Relaxed point defects in Sn3WO6 (C2/c)

Each is one defect in a periodic cell, named by the atoms that it adds and removes. Nearby atoms may have rearranged, and its site needn't be the most stable one. Unless it was free, the lattice is the bulk crystal's, which may come from another functional.

N in place of one O atom (NO71Sn36W12, charge +2, atomic moments summing to 0.8 μB), loosely relaxed in r2SCAN+rVV10:
120
Lattice="12.6835 0 0.1274 6.3418 12.0602 0.0637 -5.1439 0 12.6897" pbc="T T T"
O 11.067 2.843 0.455
O 14.668 4.408 0.51
O 8.561 8.693 0.495
O 6.811 10.823 0.503
O 8.544 0.528 0.551
O 6.834 2.762 0.597
O 13.09 6.757 0.62
O 2.298 1.12 0.797
O 8.647 5.229 0.927
O 15.047 9.297 0.906
N 12.428 2.99 1.025
O 6.404 7.186 1.122
W 6.854 1 1.235
W 6.868 9.035 1.203
O 12.653 11.19 1.154
Sn 0.262 0.823 1.283
W 13.08 5.009 1.263
O 4.929 9.258 1.545
Sn 16.386 11.01 1.508
O 4.915 1.181 1.577
Sn 3.561 2.83 1.556
Sn 6.581 5.042 1.61
Sn 9.959 6.991 1.553
O 11.192 5.172 1.708
Sn 3.594 7.646 1.715
Sn 13.024 9.101 1.663
Sn 10.038 11.527 1.751
Sn 9.739 3.692 2.12
O 7.347 1.152 2.911
O 13.666 5.111 2.917
O 7.374 9.271 2.867
O 2.777 1.298 3.54
O 9.103 5.341 3.663
O 15.472 9.428 3.678
Sn 0.154 3.543 4.715
Sn 6.51 7.592 4.805
O 5.215 1.222 4.878
Sn 3.483 5.082 4.883
O 5.227 9.275 4.879
Sn 6.534 10.932 4.94
Sn 12.809 11.57 4.878
Sn 9.832 1.012 5.002
Sn 6.542 2.855 4.969
O 11.547 5.226 4.956
Sn 12.859 6.88 5.019
Sn 9.849 9.111 4.987
W 3.261 1.122 5.228
W 3.266 9.17 5.23
W 9.6 5.152 5.368
O 3.636 7.316 5.375
O 9.938 3.291 5.475
O 10.011 11.324 5.482
O 1.448 5.178 5.589
O 7.793 1.141 5.688
O 7.803 9.246 5.664
O 3.428 2.92 5.831
O 1.559 0.881 5.946
O 9.808 6.969 5.936
O 3.458 10.972 5.87
O 7.892 4.996 6.078
O 14.252 8.984 6.089
O -0.344 3.265 6.767
O 6.014 7.299 6.846
O 4.178 5.253 6.926
O 12.36 11.356 6.948
O 10.501 1.237 7.048
O 10.529 9.297 7.052
O 6.159 2.905 7.187
O 12.507 6.941 7.232
O 6.164 10.972 7.153
O 3.899 0.898 7.408
O 3.925 8.906 7.416
O 10.267 4.911 7.473
W 10.658 3.04 7.641
W 4.325 7.041 7.568
W 10.656 11.101 7.648
Sn 1.097 5.224 7.832
Sn 7.461 1.183 7.893
Sn 4.127 3.064 7.91
O 2.371 6.925 7.901
Sn 7.444 9.274 7.894
Sn 4.148 11.072 7.927
Sn 1.063 0.572 7.969
O 8.703 2.926 7.972
Sn 10.493 7.097 7.996
O 8.707 10.972 7.995
Sn 7.387 4.574 8.065
Sn 13.764 8.594 8.101
O -1.521 2.911 9.199
O 4.786 6.821 9.258
O 11.116 10.957 9.35
O 0.095 6.692 9.939
O 6.453 10.754 9.976
O 6.169 2.601 10.08
O 8.928 2.843 10.998
Sn 3.818 0.437 11.101
Sn 3.776 8.45 11.082
Sn 0.885 2.932 11.241
Sn 10.373 4.419 11.203
O 2.569 6.714 11.227
Sn 13.567 10.956 11.21
Sn -2.386 0.998 11.296
Sn 7.159 7.011 11.27
O 8.902 10.804 11.266
Sn 3.937 5.155 11.442
Sn 10.267 9.18 11.379
W 7.148 2.868 11.519
W 0.596 6.9 11.604
W 6.968 10.944 11.641
O 1.079 0.742 11.744
O 1.081 8.738 11.734
O 7.148 4.727 11.776
O 7.35 0.977 12.034
O -1.165 2.764 11.967
O 5.158 6.891 12.031
O 11.546 10.907 12.036
O 0.737 5.107 12.254
O 7.08 9.156 12.281
O 5.243 11.31 12.339
O -1.072 7.199 12.361

One O vacancy (O71Sn36W12), relaxed in r2SCAN+rVV10:
119
Lattice="-12.6835 0 -0.1274 31.7088 -12.0602 0.3185 -17.8274 0 12.5623" pbc="T T T"
O 2.25 -3.126 0.413
O 8.6 -7.095 0.467
O 0.343 -1.178 0.544
O 6.686 -5.168 0.628
O 27.593 -11.148 0.66
O 13.043 -9.192 0.666
O -3.936 -2.863 0.709
O 15.09 -6.922 0.905
O -6.12 -0.782 0.91
O 0.218 -4.816 1
O 19.283 -8.816 1.16
W 6.908 -6.965 1.229
W 0.567 -2.963 1.167
W 25.909 -10.994 1.407
Sn -5.973 -2.971 1.417
Sn -2.634 -1.173 1.44
Sn -9.155 -0.466 1.444
Sn 9.922 -9.267 1.497
Sn 3.67 -5.238 1.519
O -1.389 -2.872 1.508
Sn 19.617 -11.034 1.646
Sn 13.044 -7.037 1.613
O 4.958 -6.911 1.583
Sn -2.704 -4.521 1.589
O 23.938 -10.912 1.735
Sn 16.345 -8.587 1.78
O 1.056 -2.741 2.838
O 7.402 -6.776 2.903
O 13.693 -10.776 2.956
O -3.546 -2.745 3.502
O 2.798 -6.785 3.59
O 21.82 -10.733 3.82
Sn 0.203 -4.512 4.735
Sn -6.167 -0.501 4.674
Sn 6.549 -8.552 4.819
Sn -9.187 -2.965 4.782
O -1.098 -2.854 4.825
Sn -12.492 -1.181 4.772
O 5.249 -6.893 4.912
Sn 16.162 -11.058 5.023
O 11.582 -10.889 4.987
Sn 12.872 -9.227 5.035
Sn 9.837 -7.034 4.988
Sn 6.532 -5.216 4.964
W -3.053 -2.965 5.169
W 9.629 -10.985 5.344
W 3.294 -6.982 5.257
O -2.678 -4.818 5.325
O -9.024 -0.79 5.285
O 3.677 -8.845 5.437
O -11.216 -2.87 5.491
O 14.139 -10.923 5.748
O 7.808 -6.902 5.696
O -15.547 -1.164 5.659
O 3.492 -5.193 5.863
O -4.731 -3.16 5.924
O 9.818 -9.19 5.969
O 1.624 -7.188 6.021
O 20.634 -11.199 6.221
O -19.331 -0.864 6.572
O 6.042 -8.924 6.848
O -0.302 -4.859 6.757
O -8.524 -2.85 6.837
O -2.169 -6.86 6.904
O -12.843 -1.129 7
O 16.839 -10.905 7.058
O -6.498 -5.135 7.065
O 12.524 -9.166 7.268
O -2.357 -3.207 7.359
O 10.341 -11.254 7.522
O 4.007 -7.258 7.462
W -1.976 -5.064 7.513
W -8.324 -1.05 7.462
W 4.351 -9.114 7.554
Sn -11.569 -2.818 7.73
Sn -14.871 -1.013 7.701
Sn -5.233 -6.815 7.803
Sn -8.527 -5.009 7.778
O -10.277 -1.153 7.811
O 2.402 -9.211 7.927
O -3.934 -5.162 7.863
Sn -5.222 -3.49 7.944
Sn 13.779 -10.869 7.976
Sn 10.503 -9.04 8.003
Sn 1.116 -7.541 8.037
Sn 7.446 -11.554 8.103
O -20.511 -1.281 9.001
O 4.812 -9.449 9.248
O -1.487 -5.281 9.183
O -6.108 -5.296 9.84
O -12.446 -1.291 9.76
O 0.242 -9.329 9.913
Sn 4.05 -10.662 11.049
Sn -8.712 -7.375 11.033
Sn -15.063 -3.475 10.968
O -22.695 -1.099 10.961
Sn -11.772 -4.997 11.133
Sn -18.099 -0.981 11.062
Sn 10.313 -11.498 11.22
O 2.706 -9.081 11.159
Sn -2.369 -6.806 11.24
O -3.666 -5.154 11.167
Sn -8.739 -2.767 11.172
Sn 7.309 -8.987 11.31
W -24.661 -1.036 11.309
W -5.626 -5.06 11.513
O -17.962 -3.215 11.533
W 0.742 -9.082 11.58
O 1.049 -7.218 11.739
O 7.362 -11.241 11.777
O -20.135 -1.076 11.781
O -13.799 -5.118 11.852
O 5.255 -9.07 11.962
O -11.72 -2.842 12.043
O -5.407 -6.867 12.12
O -26.335 -0.943 12.068
O 1.05 -10.867 12.166
O -0.937 -8.971 12.347
O -7.305 -4.911 12.27
